Relaxed point defects in YSb3Se6 (P21/m)

Each is one defect in a periodic cell, named by the atoms that it adds and removes. Nearby atoms may have rearranged, and its site needn't be the most stable one. Unless it was free, the lattice is the bulk crystal's, which may come from another functional.

Na in place of one Sb atom (NaSb17Se36Y6, charge -2), loosely relaxed in r2SCAN+rVV10:
60
Lattice="11.8328 0 0.3566 0 11.8979 0 -2.7823 0 11.7378" pbc="T T T"
Y 2.1 0.999 0.393
Y 2.072 4.951 0.418
Y 2.075 8.948 0.416
Se 4.331 2.974 0.673
Se 4.332 6.938 0.707
Se 4.333 10.903 0.668
Se 11.06 0.992 1.612
Se 11.037 4.977 1.601
Se 11.042 8.905 1.604
Sb 6.503 1 2.062
Sb 6.489 4.953 2.055
Sb 6.493 8.94 2.056
Se 1.951 2.948 2.626
Se 1.937 6.944 2.598
Se 1.957 10.937 2.627
Se 8.193 2.981 2.669
Se 8.171 6.942 2.671
Se 8.195 10.91 2.668
Sb -0.487 6.93 3.505
Sb -0.473 2.891 3.612
Sb -0.467 10.968 3.614
Na 2.979 0.984 4.836
Sb 2.891 4.925 5.141
Sb 2.905 8.948 5.14
Se 5.984 0.999 5.266
Se 6.093 4.969 5.289
Se 6.1 8.927 5.289
Se 0.114 0.987 5.371
Se 0.185 4.943 5.386
Se 0.196 8.927 5.381
Se 8.846 2.996 6.713
Se 8.906 6.946 6.743
Se 8.851 10.898 6.721
Se 3.111 3.068 6.894
Se 3.031 6.937 6.86
Se 3.118 10.799 6.9
Sb 6.049 2.973 7.063
Sb 6.238 6.946 7.083
Sb 6.062 10.921 7.066
Sb 9.52 1.001 8.446
Sb 9.554 4.916 8.563
Sb 9.559 8.967 8.576
Se 0.83 0.992 9.392
Se 0.827 4.958 9.447
Se 0.827 8.917 9.445
Se 7.097 0.989 9.455
Se 7.103 4.961 9.456
Se 7.102 8.925 9.456
Sb 2.533 2.975 9.957
Sb 2.523 6.937 10.029
Sb 2.533 10.901 9.951
Se -2.027 2.982 10.471
Se -2.001 6.945 10.455
Se -2.03 10.91 10.469
Se 4.727 0.997 11.399
Se 4.71 4.962 11.39
Se 4.707 8.934 11.387
Y 6.956 2.974 11.713
Y 6.974 6.941 11.701
Y 6.955 10.903 11.714

Na in place of one Sb atom (NaSb17Se36Y6), relaxed in r2SCAN+rVV10:
60
Lattice="11.8328 0 0.3566 0 11.8979 0 -2.7823 0 11.7378" pbc="T T T"
Y 2.134 0.982 0.381
Y 2.153 4.95 0.366
Y 2.166 8.933 0.387
Se 4.333 2.959 0.72
Se 4.362 6.927 0.661
Se 4.316 10.91 0.689
Se 11.167 1.017 1.614
Se 11.145 4.983 1.577
Se 11.17 8.922 1.612
Sb 6.505 4.912 1.897
Sb 6.692 8.889 2.181
Se 8.036 2.627 2.256
Na 5.897 0.656 2.435
Se 1.918 2.98 2.636
Se 8.278 6.791 2.641
Se 1.989 6.938 2.641
Se 1.971 10.903 2.654
Se 8.252 10.792 2.77
Sb -0.544 10.854 3.445
Sb -0.552 2.941 3.478
Sb -0.492 6.919 3.48
Sb 2.814 4.952 5.026
Sb 2.811 8.922 5.012
Sb 2.763 0.996 5.065
Se 6.08 4.946 5.23
Se 0.099 1.006 5.343
Se 6.068 1.005 5.312
Se 0.144 4.931 5.336
Se 0.133 8.901 5.333
Se 6.02 8.925 5.284
Se 8.856 2.971 6.737
Se 8.889 6.976 6.712
Se 8.839 10.908 6.749
Se 2.984 2.982 6.84
Se 2.985 6.934 6.802
Se 2.955 10.901 6.821
Sb 6.207 6.93 7.036
Sb 6.163 3.008 7.061
Sb 6.16 10.903 7.076
Sb 9.616 4.986 8.498
Sb 9.452 0.96 8.612
Sb 9.562 8.952 8.596
Se 0.797 0.994 9.39
Se 0.928 4.947 9.393
Se 7.189 4.995 9.431
Se 0.925 8.997 9.396
Se 6.979 0.979 9.509
Se 7.116 8.944 9.484
Sb 2.526 2.942 10.026
Sb 2.617 6.964 10.014
Sb 2.531 10.978 10.024
Se -1.929 2.984 10.414
Se -1.964 6.959 10.448
Se -2.082 10.913 10.5
Se 4.734 5.016 11.259
Se 4.733 8.967 11.425
Y 7.13 3.041 11.62
Y 6.983 6.973 11.68
Y 6.901 10.934 11.844
Se 4.856 1.413 11.94

Na in place of one Sb atom (NaSb17Se36Y6), relaxed in HSE06:
60
Lattice="11.8328 0 0.3566 0 11.8979 0 -2.7823 0 11.7378" pbc="T T T"
Y 2.115 1.003 0.356
Y 2.086 4.967 0.407
Y 2.219 8.949 0.37
Se 4.36 2.967 0.648
Se 4.392 10.919 0.648
Se 4.365 6.935 0.701
Se 11.104 0.986 1.568
Se 11.056 4.953 1.643
Se 11.175 9.042 1.625
Sb 6.579 1.016 2.056
Sb 6.556 4.958 2.088
Sb 6.538 8.95 2.063
Se 1.984 2.987 2.59
Se 1.942 6.945 2.569
Se 2.015 10.927 2.563
Se 8.23 2.984 2.69
Se 8.202 6.957 2.675
Se 8.23 10.914 2.654
Sb -0.445 10.779 3.274
Sb -0.477 6.97 3.44
Sb -0.392 2.997 3.572
Na 3.199 0.801 4.589
Sb 2.69 4.929 5.018
Sb 2.882 8.854 5.143
Se 0.055 5.068 5.25
Se 0.187 8.938 5.242
Se 6.084 0.965 5.323
Se 6.098 8.867 5.326
Se 5.924 4.895 5.366
Se 0.526 1.651 5.752
Se 2.454 2.782 6.592
Se 8.846 3.009 6.838
Se 2.907 6.827 6.827
Se 8.814 6.911 6.826
Se 3.138 10.726 6.84
Se 8.862 10.895 6.82
Sb 6.279 2.906 7.096
Sb 6.186 6.896 7.096
Sb 6.023 10.854 7.054
Sb 9.531 0.929 8.612
Sb 9.493 8.96 8.575
Sb 9.519 4.992 8.731
Se 0.84 0.969 9.422
Se 0.812 4.979 9.449
Se 0.847 8.92 9.429
Se 7.107 1.001 9.486
Se 7.081 4.955 9.532
Se 7.092 8.913 9.522
Sb 2.47 2.974 9.973
Sb 2.506 6.936 10.032
Sb 2.539 10.888 9.959
Se -2.032 10.903 10.447
Se -2.034 2.999 10.493
Se -2.082 6.975 10.567
Se 4.714 1.026 11.396
Se 4.694 4.953 11.425
Se 4.72 8.936 11.417
Y 6.953 2.967 11.734
Y 6.879 6.915 11.725
Y 6.932 10.954 11.67

Na in place of one Sb atom (NaSb17Se36Y6, charge -2), relaxed in HSE06:
60
Lattice="11.8328 0 0.3566 0 11.8979 0 -2.7823 0 11.7378" pbc="T T T"
Y 2.094 0.999 0.382
Y 2.062 4.957 0.403
Y 2.062 8.942 0.402
Se 4.326 2.977 0.663
Se 4.332 6.938 0.703
Se 4.327 10.899 0.661
Se 11.075 0.991 1.611
Se 11.046 4.984 1.597
Se 11.046 8.898 1.6
Sb 6.539 0.999 2.039
Sb 6.533 4.955 2.038
Sb 6.536 8.94 2.038
Se 1.947 2.953 2.599
Se 8.201 2.976 2.65
Se 1.928 6.944 2.564
Se 1.951 10.932 2.599
Se 8.181 6.943 2.652
Se 8.202 10.915 2.65
Sb -0.471 6.926 3.454
Sb -0.443 2.887 3.582
Sb -0.438 10.968 3.586
Na 2.976 0.981 4.83
Sb 2.876 4.948 5.148
Sb 2.887 8.929 5.151
Se 0.09 0.985 5.317
Se 6.021 0.999 5.3
Se 0.202 4.945 5.324
Se 6.121 4.972 5.319
Se 0.212 8.925 5.32
Se 6.127 8.923 5.319
Se 8.82 2.993 6.776
Se 3.011 6.938 6.849
Se 8.891 6.946 6.806
Se 8.826 10.901 6.782
Se 3.124 3.108 6.87
Se 3.127 10.761 6.88
Sb 6.039 2.984 7.053
Sb 6.259 6.947 7.08
Sb 6.052 10.911 7.055
Sb 9.469 1.003 8.481
Sb 9.526 4.914 8.607
Sb 9.531 8.976 8.621
Se 0.828 0.992 9.403
Se 7.092 0.988 9.49
Se 0.825 4.958 9.456
Se 7.105 4.959 9.485
Se 0.823 8.917 9.454
Se 7.104 8.925 9.484
Sb 2.498 2.977 9.983
Sb 2.489 6.937 10.045
Sb 2.496 10.899 9.98
Se -2.009 6.945 10.445
Se -2.037 2.987 10.473
Se -2.042 10.905 10.472
Se 4.73 0.998 11.402
Se 4.717 4.965 11.396
Se 4.714 8.931 11.393
Y 6.966 2.974 11.722
Y 6.988 6.941 11.707
Y 6.965 10.901 11.724

Na in place of one Sb atom (NaSb17Se36Y6, charge -1, atomic moments summing to 0.7 μB), loosely relaxed in HSE06:
60
Lattice="11.8328 0 0.3566 0 11.8979 0 -2.7823 0 11.7378" pbc="T T T"
Y 2.126 0.995 0.371
Y 2.117 4.95 0.404
Y 2.114 8.941 0.405
Se 4.352 2.966 0.661
Se 4.358 6.936 0.696
Se 4.352 10.903 0.66
Se 11.078 0.995 1.581
Se 11.069 4.98 1.591
Se 11.068 8.9 1.588
Sb 6.548 0.997 2.047
Sb 6.529 4.95 2.052
Sb 6.532 8.941 2.056
Se 1.98 2.948 2.582
Se 1.961 6.942 2.562
Se 1.983 10.939 2.585
Se 8.209 2.978 2.659
Se 8.183 6.942 2.664
Se 8.211 10.913 2.657
Sb -0.44 6.932 3.424
Sb -0.411 2.888 3.546
Sb -0.404 10.975 3.557
Na 3.001 0.983 4.805
Sb 2.869 4.939 5.143
Sb 2.877 8.927 5.143
Se 0.109 0.991 5.288
Se 6.067 0.994 5.304
Se 0.182 4.928 5.302
Se 6.114 4.971 5.316
Se 0.188 8.949 5.306
Se 6.117 8.919 5.318
Se 8.841 2.992 6.799
Se 2.991 6.934 6.839
Se 8.899 6.945 6.815
Se 8.84 10.898 6.801
Se 3.117 3.093 6.856
Se 3.119 10.771 6.86
Sb 6.059 2.985 7.054
Sb 6.264 6.945 7.08
Sb 6.054 10.907 7.057
Sb 9.465 1 8.511
Sb 9.498 4.917 8.642
Sb 9.497 8.976 8.637
Se 0.825 0.984 9.396
Se 0.818 4.954 9.439
Se 0.816 8.906 9.442
Se 7.079 0.99 9.493
Se 7.077 4.96 9.5
Se 7.078 8.92 9.504
Sb 2.495 2.975 9.96
Sb 2.489 6.932 10.028
Sb 2.491 10.892 9.958
Se -2.052 2.993 10.497
Se -2.034 6.941 10.503
Se -2.053 10.893 10.5
Se 4.707 0.995 11.395
Se 4.686 4.957 11.399
Se 4.688 8.932 11.401
Y 6.925 2.976 11.719
Y 6.926 6.939 11.716
Y 6.925 10.905 11.721
